Relaxed structures: Fm-3m ErAs(100) on P42/mnm V8N(100)

3 cells of ErAs(100) on 2 of V8N(100), with [001] along [001]; the film is strained by +2.9% and +0.8% in the plane and −0.3% along its normal. The learned potential PET-MAD placed the film on the substrate, for up to three pairs of terminations. DFT then relaxed up to 6 Å on each side of the interface, with the rest of the substrate held and the rest of the film rigid, and the same atoms of each slab alone.

The interface (15 As, 15 Er, 6 N and 48 V atoms), relaxed in r2SCAN+rVV10:
84
Lattice="-5.9077 0 0 -2.9538 -8.6726 0 0 0 38.4" pbc="T T F"
V -5.913 -1.498 6.603
V -2.96 -1.498 6.603
V -4.432 -3.303 7.016
V -1.478 -3.303 7.016
V -5.91 -5.374 7.088
V -2.956 -5.374 7.088
V -7.387 -7.516 7.244
V -4.433 -7.516 7.244
N -5.912 -0.054 7.839
N -2.958 -0.054 7.839
V -4.434 -0.99 8.925
V -1.48 -0.99 8.925
V -5.908 -3.197 9.023
V -2.954 -3.197 9.023
V -7.386 -5.321 9.112
V -4.432 -5.321 9.112
V -5.909 -7.369 9.313
V -2.955 -7.369 9.313
V -4.431 -2.964 10.97
V -1.477 -2.964 10.97
V -5.906 -0.988 11.192
V -2.952 -0.988 11.192
V -7.385 -7.572 11.309
V -4.431 -7.572 11.309
V -5.908 -5.314 11.327
V -2.954 -5.314 11.327
N -4.431 -4.336 12.304
N -1.477 -4.336 12.304
V -5.91 -3.344 13.274
V -2.951 -3.345 13.275
V -4.428 -1.086 13.306
V -1.473 -1.088 13.318
V -5.906 -7.688 13.423
V -2.952 -7.686 13.421
V -4.43 -5.7 13.645
V -7.382 -5.696 13.657
V -5.909 -1.334 15.303
V -2.945 -1.334 15.306
V -4.431 -3.334 15.498
V -1.477 -3.339 15.495
V -5.915 -5.454 15.601
V -2.945 -5.457 15.601
V -7.383 -7.69 15.697
V -4.428 -7.705 15.692
N -8.844 -8.665 16.741
N -5.918 -8.664 16.742
V -4.431 -5.393 17.434
V -4.426 -1.133 17.477
V -5.936 -3.285 17.577
V -2.932 -3.286 17.58
V -1.472 -1.047 17.58
V -7.384 -5.275 17.723
V -5.903 -7.338 18.107
V -2.953 -7.335 18.106
As -4.431 -2.953 19.702
As -1.478 -0.003 19.932
As -7.383 -6.048 20.098
Er -1.477 -2.997 20.212
Er -4.429 -5.745 20.302
Er -4.434 -0.187 20.357
Er -7.384 -5.879 23.025
As -4.431 -5.889 23.042
As -1.478 -2.991 23.014
Er -1.479 -0.115 23.028
Er -4.432 -3.003 23.053
As -4.432 -0.118 23.07
As -7.385 -5.892 25.868
Er -4.432 -5.892 25.868
As -4.432 -3.002 25.868
Er -1.478 -3.002 25.868
Er -4.432 -0.111 25.868
As -1.478 -0.111 25.868
As -4.434 -5.888 28.745
As -1.48 -2.998 28.745
As -4.434 -0.107 28.745
Er -7.386 -5.89 28.778
Er -4.432 -2.999 28.778
Er -1.478 -0.108 28.778
Er -4.436 -5.888 31.564
Er -1.482 -2.997 31.564
Er -4.436 -0.106 31.564
As -7.387 -5.888 31.707
As -4.433 -2.997 31.707
As -1.479 -0.106 31.707

The strained slab of Fm-3m ErAs(100) alone (15 As and 15 Er atoms), relaxed in r2SCAN+rVV10:
30
Lattice="-5.9077 0 0 -2.9538 -8.6726 0 0 0 25.6" pbc="T T F"
As -7.384 -5.875 7.046
As -4.43 -2.984 7.045
As -1.476 -0.093 7.045
Er -4.43 -5.874 7.205
Er -1.477 -2.984 7.205
Er -4.431 -0.093 7.205
Er -7.384 -5.875 9.936
Er -4.43 -2.984 9.936
Er -1.476 -0.093 9.936
As -4.43 -5.875 9.967
As -1.476 -2.984 9.967
As -4.43 -0.093 9.967
As -7.384 -5.875 12.8
Er -4.43 -5.875 12.8
As -4.43 -2.984 12.8
Er -1.476 -2.984 12.8
Er -4.43 -0.093 12.8
As -1.476 -0.093 12.8
Er -7.384 -5.872 15.711
As -4.433 -5.871 15.678
Er -4.43 -2.981 15.711
As -1.479 -2.98 15.678
As -4.432 -0.089 15.678
Er -1.476 -0.091 15.711
Er -4.434 -5.87 18.497
Er -1.48 -2.98 18.497
Er -4.434 -0.089 18.497
As -7.386 -5.87 18.639
As -4.432 -2.979 18.639
As -1.478 -0.089 18.639

The interface (15 As, 15 Er, 6 N and 48 V atoms), relaxed in r2SCAN+rVV10:
84
Lattice="-5.9077 0 0 -2.9538 -8.6726 0 0 0 40.32" pbc="T T F"
V -7.387 -7.615 7.283
V -4.433 -7.615 7.283
V -5.911 -5.462 7.325
V -2.957 -5.462 7.325
N -4.435 -4.228 7.85
N -1.481 -4.228 7.85
V -5.91 -3.414 8.958
V -2.956 -3.414 8.958
V -4.436 -1.101 8.955
V -1.482 -1.101 8.955
V -5.909 -7.652 9.168
V -2.955 -7.652 9.168
V -7.385 -5.615 9.348
V -4.431 -5.615 9.348
V -5.908 -1.339 10.915
V -2.954 -1.339 10.915
V -4.43 -3.315 11.181
V -1.476 -3.315 11.181
V -7.385 -7.681 11.344
V -4.431 -7.681 11.344
V -5.908 -5.413 11.323
V -2.954 -5.413 11.323
N -2.954 0 12.297
N 0 0 12.297
V -5.908 -3.236 13.292
V -2.954 -3.236 13.292
V -4.431 -0.978 13.274
V -1.477 -0.978 13.274
V -7.385 -5.332 13.397
V -4.431 -5.332 13.397
V -5.908 -7.311 13.658
V -2.954 -7.311 13.658
V -4.455 -3.012 15.225
V -1.513 -3.014 15.247
V -5.911 -0.936 15.486
V -2.966 -0.938 15.46
V -7.359 -7.512 15.687
V -4.437 -7.521 15.681
V -5.935 -5.356 15.691
V -2.947 -5.377 15.704
N -4.441 -4.384 16.614
N -7.399 -4.395 16.682
V -5.932 -3.24 17.413
V -2.981 -3.233 17.416
V -4.513 -1.021 17.5
V -1.577 -1.021 17.467
V -2.92 -7.553 17.756
V -5.896 -7.61 18.12
V -4.439 -5.557 18.118
V -7.47 -5.441 18.317
V -3.324 -1.181 19.388
V -0.506 -0.708 19.413
V -3.902 -3.51 19.49
V -6.891 -3.091 19.464
As -5.105 -7.966 20.935
As -2.265 -4.902 21
Er -7.985 -7.728 21.296
As -5.141 -2.088 21.267
Er -5.293 -5.144 21.383
Er -2.167 -2.095 21.735
As -8.116 -7.869 24.155
Er -5.157 -7.855 24.245
As -5.162 -4.987 24.195
Er -2.216 -5.007 24.241
Er -5.156 -2.087 24.275
As -2.21 -2.093 24.374
Er -8.116 -7.872 27.086
As -5.162 -7.872 27.086
Er -5.162 -4.981 27.086
As -2.208 -4.981 27.086
As -5.162 -2.09 27.086
Er -2.208 -2.09 27.086
As -8.118 -7.868 29.963
Er -5.162 -7.869 29.996
As -5.165 -4.977 29.963
Er -2.208 -4.978 29.996
Er -5.162 -2.087 29.996
As -2.211 -2.086 29.963
Er -8.12 -7.867 32.782
Er -5.166 -4.977 32.782
Er -2.212 -2.086 32.782
As -5.164 -7.867 32.925
As -2.21 -4.976 32.925
As -5.164 -2.085 32.925

The interface (15 As, 15 Er, 6 N and 48 V atoms), relaxed in r2SCAN+rVV10:
84
Lattice="-5.9077 0 0 -2.9538 -8.6726 0 0 0 40.32" pbc="T T F"
V -5.915 -7.437 7.163
V -2.961 -7.437 7.163
V -7.381 -5.486 7.254
V -4.427 -5.486 7.254
V -5.911 -1.244 8.605
V -2.958 -1.244 8.605
V -4.43 -3.234 8.98
V -1.476 -3.234 8.98
V -7.387 -7.575 9.158
V -4.433 -7.575 9.158
V -5.908 -5.41 9.159
V -2.954 -5.41 9.159
N -5.911 -0.041 10.067
N -2.957 -0.041 10.067
V -5.906 -3.175 11.037
V -2.952 -3.175 11.037
V -4.434 -0.99 11.037
V -1.48 -0.99 11.037
V -7.384 -5.297 11.209
V -4.431 -5.297 11.209
V -5.909 -7.334 11.434
V -2.956 -7.334 11.434
V -4.431 -2.975 13.033
V -1.477 -2.975 13.033
V -5.908 -0.995 13.294
V -2.954 -0.995 13.294
V -7.385 -7.572 13.399
V -4.431 -7.572 13.399
V -5.908 -5.314 13.417
V -2.954 -5.314 13.417
N -7.378 -4.35 14.406
N -4.429 -4.354 14.401
V -5.907 -3.325 15.305
V -2.954 -3.291 15.259
V -4.417 -1.057 15.35
V -1.429 -1.046 15.364
V -5.916 -7.609 15.47
V -2.949 -7.624 15.492
V -4.415 -5.66 15.812
V -7.428 -5.647 15.83
V -2.891 -1.347 17.243
V -4.277 -3.386 17.45
V -5.853 -1.257 17.365
V -1.335 -3.332 17.454
V -7.426 -7.756 17.736
V -4.459 -7.734 17.724
V -5.992 -5.417 17.822
V -3.018 -5.475 18.216
N -5.932 -8.62 18.608
N -2.998 -8.506 18.932
V -5.259 -3.554 19.435
V -2.392 -3.376 19.418
V -4.404 -1.08 19.374
V -1.608 -1.036 19.44
As -3.564 -5.172 20.968
Er -3.237 -8.002 21.387
Er -6.507 -5.404 21.422
As -6.474 -2.386 21.364
As -6.263 -8.274 21.453
Er -3.492 -2.385 21.825
As -3.432 -8.161 24.283
As -6.403 -5.274 24.266
Er -6.387 -8.157 24.359
Er -3.454 -5.307 24.365
Er -6.413 -2.386 24.374
As -3.461 -2.415 24.476
As -6.401 -8.176 27.195
Er -3.447 -8.176 27.195
Er -6.401 -5.285 27.195
As -3.447 -5.285 27.195
As -6.401 -2.395 27.195
Er -3.447 -2.395 27.195
Er -6.401 -8.174 30.106
As -3.45 -8.172 30.073
As -6.403 -5.282 30.073
Er -3.447 -5.283 30.106
Er -6.401 -2.392 30.106
As -3.45 -2.391 30.073
Er -3.451 -8.172 32.892
Er -6.405 -5.281 32.892
Er -3.451 -2.39 32.892
As -6.402 -8.172 33.035
As -3.449 -5.281 33.035
As -6.402 -2.39 33.035
